Relaxed crystal structures

K2PdP2 (Cmcm), no spin, relaxed in r2SCAN:
{"group": "Cmcm", "cell": {"a": 5.673, "b": 16.918, "c": 5.63}, "sites": [["K", "4c", 0, 0.7196, 0.25], ["K", "4c", 0, 0.4205, 0.25], ["Pd", "4c", 0, 0.9843, 0.25], ["P", "8f", 0, 0.1177, 0.0562]]}

KMgP (P63/mmc), no spin, relaxed in r2SCAN:
{"group": "P6_3/mmc", "cell": {"a": 4.348, "c": 10.068}, "sites": [["K", "2a", 0, 0, 0], ["Mg", "2d", "1/3", "2/3", 0.75], ["P", "2c", "1/3", "2/3", 0.25]]}

KHgP (P63/mmc), relaxed in r2SCAN:
{"group": "P6_3/mmc", "cell": {"a": 4.398, "c": 9.914}, "sites": [["K", "2a", 0, 0, 0], ["Hg", "2d", "1/3", "2/3", 0.75], ["P", "2c", "1/3", "2/3", 0.25]]}

KCaP (P63/mmc), relaxed in r2SCAN:
{"group": "P6_3/mmc", "cell": {"a": 5.18, "c": 6.51}, "sites": [["K", "2a", 0, 0, 0], ["Ca", "2d", "1/3", "2/3", 0.75], ["P", "2c", "1/3", "2/3", 0.25]]}

KCaP (P-6m2), no spin, relaxed in r2SCAN:
{"group": "P-6m2", "cell": {"a": 4.779, "c": 5.21}, "sites": [["K", "1a", 0, 0, 0], ["Ca", "1f", "2/3", "1/3", 0.5], ["P", "1d", "1/3", "2/3", 0.5]]}
